Relaxed surfaces of CoNiSb2 (P-3m1)

Miller indices refer to the conventional cell with roughly a = 3.9 Å, c = 5.1 Å. A slab's termination, or an adsorbate's site, needn't be the most stable one. Unless it was free, the lattice is the bulk crystal's, which may come from another functional.

A (20-21) slab (14 Co, 14 Ni and 28 Sb atoms), relaxed in r2SCAN:
56
Lattice="7.7996 0 0 1.9632 10.7674 0 0 0 25.5096" pbc="T T F"
Sb 3.892 6.764 7.25
Sb 7.833 6.769 7.252
Ni 5.87 8.277 8.039
Ni 1.965 8.351 8.026
Sb 7.691 9.941 8.348
Sb 4.046 9.914 8.39
Co 5.861 5.922 8.714
Co 1.955 5.962 8.739
Sb 7.791 2.074 8.81
Sb 3.916 2.056 8.876
Co 1.963 10.324 9.593
Ni 1.952 3.527 9.691
Ni 5.867 3.533 9.703
Sb 3.905 5.074 10.117
Sb 7.813 5.09 10.144
Co 1.956 1.076 10.274
Co 5.839 1.078 10.313
Sb 1.949 7.844 10.482
Sb 5.875 7.836 10.488
Ni 3.941 9.442 11.081
Ni 7.788 9.45 11.095
Sb 3.898 0.264 11.788
Sb 7.801 0.282 11.933
Co 3.904 6.943 11.901
Co 7.82 6.972 11.921
Sb 1.953 2.915 12.135
Sb 5.851 2.915 12.148
Ni 3.903 4.534 12.74
Ni 7.807 4.545 12.76
Sb 1.957 6.163 13.366
Sb 5.859 6.163 13.352
Co 3.891 2.107 13.58
Co 7.806 2.136 13.6
Sb 3.909 8.796 13.568
Sb 7.812 8.814 13.713
Ni 1.933 10.403 14.42
Ni 5.886 10.396 14.406
Sb 1.962 1.234 15.018
Sb 5.835 1.242 15.012
Co 1.955 8.003 15.227
Co 5.871 8 15.188
Sb 3.897 3.989 15.357
Sb 7.805 4.005 15.383
Ni 5.843 5.546 15.798
Ni 1.959 5.551 15.81
Co 3.91 9.522 15.907
Sb 7.794 7.022 16.625
Sb 3.919 7.004 16.691
Co 1.955 3.117 16.761
Co 5.849 3.156 16.785
Sb 1.828 9.932 17.11
Sb 5.982 9.905 17.152
Ni 1.945 0.728 17.474
Ni 5.84 0.8 17.461
Sb 3.878 2.309 18.248
Sb 7.818 2.314 18.25

A (20-21) slab (14 Co, 14 Ni and 28 Sb atoms), relaxed in r2SCAN with the first 18 atoms held:
56
Lattice="7.7996 0 0 1.9632 10.7674 0 0 0 25.3644" pbc="T T F"
Ni 3.912 9.398 11.151
Ni 7.812 9.398 11.151
Sb 3.9 0.234 11.807
Sb 7.799 0.234 11.807
Co 3.909 6.971 11.953
Co 7.809 6.971 11.953
Sb 1.956 2.94 12.098
Sb 5.855 2.94 12.098
Ni 3.906 4.543 12.755
Ni 7.806 4.543 12.755
Sb 1.957 6.147 13.412
Sb 5.857 6.147 13.412
Co 3.903 2.116 13.557
Co 7.803 2.116 13.557
Sb 3.913 8.852 13.702
Sb 7.813 8.852 13.702
Ni 1.964 10.456 14.359
Ni 5.864 10.456 14.359
Co 3.892 0.031 7.252
Co 7.791 0.031 7.252
Sb 3.906 6.869 7.25
Sb 7.806 6.869 7.25
Ni 1.956 8.379 8.079
Ni 5.856 8.379 8.079
Sb 3.905 9.914 8.56
Sb 7.804 9.914 8.56
Co 1.953 5.975 8.695
Co 5.853 5.975 8.695
Sb 3.906 2.07 8.832
Sb 7.806 2.07 8.832
Ni 1.96 3.548 9.643
Ni 5.86 3.548 9.643
Sb 3.906 5.112 10.118
Sb 7.806 5.112 10.118
Co 1.945 1.079 10.341
Co 5.845 1.079 10.341
Sb 1.962 7.804 10.555
Sb 5.862 7.804 10.555
Sb 1.951 1.248 14.974
Sb 5.851 1.248 14.974
Co 1.971 8.009 15.235
Co 5.871 8.009 15.235
Sb 3.913 3.987 15.384
Sb 7.813 3.987 15.384
Ni 1.962 5.526 15.836
Ni 5.862 5.526 15.836
Sb 3.917 6.999 16.643
Sb 7.817 6.999 16.643
Co 1.967 3.092 16.758
Co 5.867 3.092 16.758
Sb 1.97 9.945 16.927
Sb 5.87 9.945 16.927
Ni 1.959 0.693 17.401
Ni 5.859 0.693 17.401
Sb 3.912 2.257 18.208
Sb 7.812 2.257 18.208

A (10-10) slab (4 Co, 4 Ni and 8 Sb atoms), relaxed in r2SCAN:
16
Lattice="3.9016 0 0 0 5.1129 0 0 0 26.6587" pbc="T T F"
Sb 1.951 3.778 7.201
Co 0 5.02 8.346
Ni 0 2.527 8.378
Sb 1.951 1.217 9.296
Sb 0 3.85 10.562
Ni 1.951 2.525 11.644
Co 1.951 5.108 11.641
Sb 0 1.228 12.772
Sb 1.951 3.872 13.887
Ni 0 2.574 15.015
Co 0 5.105 15.018
Sb 1.951 1.249 16.096
Sb 0 3.883 17.363
Co 1.951 0.08 18.313
Ni 1.951 2.573 18.28
Sb 0 1.322 19.458

A (02-21) slab (14 Co, 14 Ni and 28 Sb atoms), relaxed in r2SCAN:
56
Lattice="7.7996 0 0 -1.9403 10.7716 0 0 0 25.5053" pbc="T T F"
Sb 1.992 5.333 7.342
Sb 5.808 5.31 7.349
Co -0.001 6.921 7.967
Co 3.91 6.866 8.062
Sb 5.687 8.572 8.346
Sb 2.116 8.557 8.367
Sb 1.944 0.743 8.808
Sb 5.836 0.67 8.839
Ni 0.005 4.587 8.834
Ni 3.89 4.542 8.881
Ni -0.001 8.982 9.508
Co -0.011 2.122 9.644
Co 3.901 2.118 9.649
Sb 5.855 3.651 10.147
Sb 1.936 3.646 10.172
Ni 1.975 10.46 10.349
Ni 5.826 10.462 10.337
Sb 0.007 6.506 10.482
Sb 3.881 6.565 10.49
Co 1.924 8.067 11.102
Co 5.863 8.063 11.052
Sb 3.898 9.562 11.817
Ni 1.947 5.613 11.942
Ni 5.836 5.595 11.924
Sb 0.003 9.605 11.933
Sb -0.003 1.615 12.087
Sb 3.891 1.625 12.091
Co 5.851 3.174 12.732
Co 1.935 3.194 12.763
Sb 3.894 4.743 13.404
Sb -0.011 4.752 13.408
Ni 1.949 0.772 13.571
Ni 5.839 0.755 13.553
Sb 5.842 7.534 13.562
Sb 1.948 7.577 13.678
Co -0.018 9.076 14.443
Co 3.921 9.072 14.393
Sb 1.964 10.575 15.005
Sb 5.838 10.633 15.013
Ni 3.87 6.679 15.146
Ni 0.019 6.677 15.157
Sb 1.931 2.717 15.348
Sb 5.85 2.722 15.323
Co 3.884 4.25 15.846
Co -0.003 4.245 15.851
Ni 5.846 8.157 15.987
Ni 3.895 1.825 16.614
Ni -0.02 1.78 16.661
Sb 5.841 5.625 16.687
Sb 1.949 5.697 16.656
Sb 0.159 8.566 17.148
Sb 3.73 8.583 17.128
Co 1.934 10.273 17.433
Co 5.848 10.218 17.528
Sb 1.978 1.059 18.146
Sb 5.793 1.033 18.153

A (01-12) slab (6 Co, 6 Ni and 12 Sb atoms), relaxed in r2SCAN:
24
Lattice="3.9016 0 0 0 8.4655 0 0 0 25.0967" pbc="T T F"
Sb 0 4.533 7.053
Co 1.951 2.859 7.523
Sb 0 1.096 7.596
Ni 0 7.036 7.638
Sb 1.951 7.079 9.142
Ni 1.951 1.202 9.47
Co 0 5.372 9.528
Sb 1.951 3.787 9.817
Sb 0 1.269 11.175
Co 1.951 8.082 11.515
Ni 0 3.843 11.563
Sb 0 6.44 11.835
Sb 1.951 3.934 13.261
Ni 1.951 6.531 13.533
Co 0 2.292 13.581
Sb 1.951 0.639 13.922
Sb 0 6.587 15.279
Ni 0 0.706 15.626
Co 1.951 5.002 15.568
Sb 0 3.294 15.955
Sb 1.951 0.812 17.5
Ni 1.951 3.338 17.459
Co 0 7.514 17.573
Sb 1.951 5.841 18.044

A (20-21) slab with H added as an adsorbate (12 Co, 1 H, 12 Ni and 24 Sb atoms), relaxed in RPBE with the first 25 atoms held:
49
Lattice="7.9331 0 0 1.9763 10.9332 0 0 0 24.0593" pbc="T T F"
Sb 3.948 6.783 6.167
Sb 7.934 6.79 6.163
Ni 1.974 8.443 6.813
Ni 5.937 8.387 6.838
Sb 4.101 10.092 7.173
Sb 7.774 10.08 7.203
Sb 7.927 2.067 7.548
Sb 3.976 2.085 7.582
Co 5.947 6.045 7.679
Co 1.974 6.065 7.665
Ni 1.973 3.576 8.433
Co 1.975 10.457 8.378
Ni 5.955 3.566 8.489
Co 2.007 1.078 9.044
Sb 3.959 5.123 8.991
Sb 7.931 5.131 9.007
Co 5.942 1.097 9.068
Sb 1.974 7.969 9.325
Sb 5.947 7.964 9.343
Ni 3.987 9.595 9.912
Ni 7.902 9.595 9.939
Sb 3.975 0.327 10.544
Sb 7.922 0.376 10.693
Co 3.947 7.085 10.774
Co 7.938 7.086 10.786
Sb 1.992 2.868 10.866
Sb 5.93 2.921 11.017
Ni 3.987 4.581 11.634
Ni 7.892 4.594 11.658
Sb 1.98 6.209 12.243
Sb 5.936 6.241 12.224
Co 3.971 2.127 12.491
Co 7.904 2.175 12.485
Sb 3.941 9.038 12.532
Sb 7.941 9.043 12.546
Ni 1.979 10.605 13.133
Co 1.973 3.707 13.185
Ni 5.929 10.615 13.197
Co 1.979 8.115 13.907
Sb 1.957 1.199 14.019
Sb 5.961 1.196 13.982
Co 5.937 8.208 13.971
Sb 4.118 4.093 14.355
Sb 7.774 4.094 14.386
H 5.938 9.707 14.578
Ni 1.978 5.726 14.744
Ni 5.943 5.829 14.707
Sb 3.93 7.387 15.414
Sb 7.954 7.397 15.41

A (20-21) slab with H added as an adsorbate (12 Co, 1 H, 12 Ni and 24 Sb atoms), relaxed in RPBE with the first 25 atoms held:
49
Lattice="7.9331 0 0 1.9763 10.9332 0 0 0 24.0593" pbc="T T F"
Sb 3.948 6.783 6.167
Sb 7.934 6.79 6.163
Ni 1.974 8.443 6.813
Ni 5.937 8.387 6.838
Sb 4.101 10.092 7.173
Sb 7.774 10.08 7.203
Sb 7.927 2.067 7.548
Sb 3.976 2.085 7.582
Co 5.947 6.045 7.679
Co 1.974 6.065 7.665
Ni 1.973 3.576 8.433
Co 1.975 10.457 8.378
Ni 5.955 3.566 8.489
Co 2.007 1.078 9.044
Sb 3.959 5.123 8.991
Sb 7.931 5.131 9.007
Co 5.942 1.097 9.068
Sb 1.974 7.969 9.325
Sb 5.947 7.964 9.343
Ni 3.987 9.595 9.912
Ni 7.902 9.595 9.939
Sb 3.975 0.327 10.544
Sb 7.922 0.376 10.693
Co 3.947 7.085 10.774
Co 7.938 7.086 10.786
Sb 1.986 2.871 10.858
Sb 5.934 2.915 11.019
Ni 3.985 4.58 11.632
Ni 7.898 4.578 11.659
Sb 5.94 6.21 12.223
Sb 1.978 6.191 12.275
Co 3.958 2.147 12.476
Co 7.913 2.164 12.495
Sb 3.962 9.052 12.544
Sb 7.919 9.057 12.562
Ni 1.98 10.602 13.126
Ni 5.93 10.616 13.071
Co 1.977 3.698 13.178
Sb 5.935 1.164 13.947
Co 1.981 8.137 13.869
Co 5.936 8.132 13.875
Sb 1.981 1.174 14.015
Sb 4.103 4.115 14.37
Sb 7.794 4.096 14.404
Ni 5.952 5.814 14.731
Ni 1.972 5.757 14.872
Sb 3.928 7.413 15.405
Sb 7.96 7.429 15.402
H 1.959 5.181 16.256

A (20-21) slab with O added as an adsorbate (12 Co, 12 Ni, 1 O and 24 Sb atoms), relaxed in RPBE with the first 25 atoms held:
49
Lattice="7.9331 0 0 1.9763 10.9332 0 0 0 24.0593" pbc="T T F"
Sb 3.948 6.783 6.167
Sb 7.934 6.79 6.163
Ni 1.974 8.443 6.813
Ni 5.937 8.387 6.838
Sb 4.101 10.092 7.173
Sb 7.774 10.08 7.203
Sb 7.927 2.067 7.548
Sb 3.976 2.085 7.582
Co 5.947 6.045 7.679
Co 1.974 6.065 7.665
Ni 1.973 3.576 8.433
Co 1.975 10.457 8.378
Ni 5.955 3.566 8.489
Co 2.007 1.078 9.044
Sb 3.959 5.123 8.991
Sb 7.931 5.131 9.007
Co 5.942 1.097 9.068
Sb 1.974 7.969 9.325
Sb 5.947 7.964 9.343
Ni 3.987 9.595 9.912
Ni 7.902 9.595 9.939
Sb 3.975 0.327 10.544
Sb 7.922 0.376 10.693
Co 3.947 7.085 10.774
Co 7.938 7.086 10.786
Sb 1.986 2.865 10.874
Sb 5.928 2.911 11.014
Ni 3.978 4.583 11.619
Ni 7.908 4.602 11.636
Sb 1.989 6.233 12.228
Sb 5.938 6.192 12.221
Co 3.953 2.133 12.481
Co 7.895 2.175 12.504
Sb 3.911 9.04 12.527
Sb 7.92 9.043 12.575
Ni 1.955 10.603 13.116
Ni 5.891 10.603 13.06
Co 1.962 3.731 13.203
Co 5.917 8.163 13.818
Sb 1.962 1.175 14.01
Sb 5.923 1.153 13.972
Co 2.004 8.154 13.95
Sb 4.11 4.053 14.339
Sb 7.755 4.076 14.346
Ni 2.034 5.739 14.729
Ni 5.925 5.746 14.723
Sb 4.022 7.385 15.424
O 9.137 7.316 15.454
Sb 7.148 7.619 15.913

A (20-21) slab with O added as an adsorbate (12 Co, 12 Ni, 1 O and 24 Sb atoms), relaxed in RPBE with the first 25 atoms held:
49
Lattice="7.9331 0 0 1.9763 10.9332 0 0 0 24.0593" pbc="T T F"
Sb 3.948 6.783 6.167
Sb 7.934 6.79 6.163
Ni 1.974 8.443 6.813
Ni 5.937 8.387 6.838
Sb 4.101 10.092 7.173
Sb 7.774 10.08 7.203
Sb 7.927 2.067 7.548
Sb 3.976 2.085 7.582
Co 5.947 6.045 7.679
Co 1.974 6.065 7.665
Ni 1.973 3.576 8.433
Co 1.975 10.457 8.378
Ni 5.955 3.566 8.489
Co 2.007 1.078 9.044
Sb 3.959 5.123 8.991
Sb 7.931 5.131 9.007
Co 5.942 1.097 9.068
Sb 1.974 7.969 9.325
Sb 5.947 7.964 9.343
Ni 3.987 9.595 9.912
Ni 7.902 9.595 9.939
Sb 3.975 0.327 10.544
Sb 7.922 0.376 10.693
Co 3.947 7.085 10.774
Co 7.938 7.086 10.786
Sb 2.014 2.873 10.854
Sb 5.924 2.936 11.02
Ni 4 4.601 11.64
Ni 7.872 4.611 11.671
Sb 1.977 6.219 12.239
Sb 5.937 6.297 12.249
Co 7.93 2.197 12.424
Co 3.976 2.157 12.528
Sb 3.921 9.013 12.532
Sb 7.963 9.017 12.543
Ni 1.981 10.617 13.145
Co 1.965 3.729 13.156
Ni 5.934 10.656 13.16
Co 1.976 8.113 13.938
Sb 1.911 1.249 14.031
Sb 6.019 1.255 13.981
Co 5.938 8.351 14.188
Sb 4.118 4.101 14.362
Sb 7.767 4.073 14.416
Ni 1.981 5.693 14.726
Ni 5.945 5.85 14.696
O 5.949 9.944 14.88
Sb 3.88 7.315 15.473
Sb 8.006 7.311 15.472

A (20-21) slab (12 Co, 12 Ni and 24 Sb atoms), relaxed in RPBE with the first 25 atoms held:
48
Lattice="7.9331 0 0 1.9763 10.9332 0 0 0 24.0593" pbc="T T F"
Sb 3.948 6.783 6.167
Sb 7.934 6.79 6.163
Ni 1.974 8.443 6.813
Ni 5.937 8.387 6.838
Sb 4.101 10.092 7.173
Sb 7.774 10.08 7.203
Sb 7.927 2.067 7.548
Sb 3.976 2.085 7.582
Co 5.947 6.045 7.679
Co 1.974 6.065 7.665
Ni 1.973 3.576 8.433
Co 1.975 10.457 8.378
Ni 5.955 3.566 8.489
Co 2.007 1.078 9.044
Sb 3.959 5.123 8.991
Sb 7.931 5.131 9.007
Co 5.942 1.097 9.068
Sb 1.974 7.969 9.325
Sb 5.947 7.964 9.343
Ni 3.987 9.595 9.912
Ni 7.902 9.595 9.939
Sb 3.975 0.327 10.544
Sb 7.922 0.376 10.693
Co 3.947 7.085 10.774
Co 7.938 7.086 10.786
Sb 1.985 2.864 10.867
Sb 5.926 2.909 11.016
Ni 3.98 4.577 11.63
Ni 7.895 4.576 11.645
Sb 1.977 6.202 12.24
Sb 5.936 6.205 12.216
Co 3.96 2.141 12.491
Co 7.892 2.16 12.512
Sb 3.937 9.044 12.548
Sb 7.912 9.046 12.57
Ni 1.965 10.594 13.126
Ni 5.914 10.603 13.067
Co 1.966 3.711 13.188
Co 1.967 8.108 13.905
Co 5.914 8.123 13.876
Sb 5.922 1.148 13.974
Sb 1.971 1.167 14.012
Sb 4.097 4.086 14.367
Sb 7.767 4.078 14.377
Ni 1.955 5.729 14.75
Ni 5.936 5.785 14.724
Sb 3.936 7.377 15.4
Sb 7.911 7.407 15.393
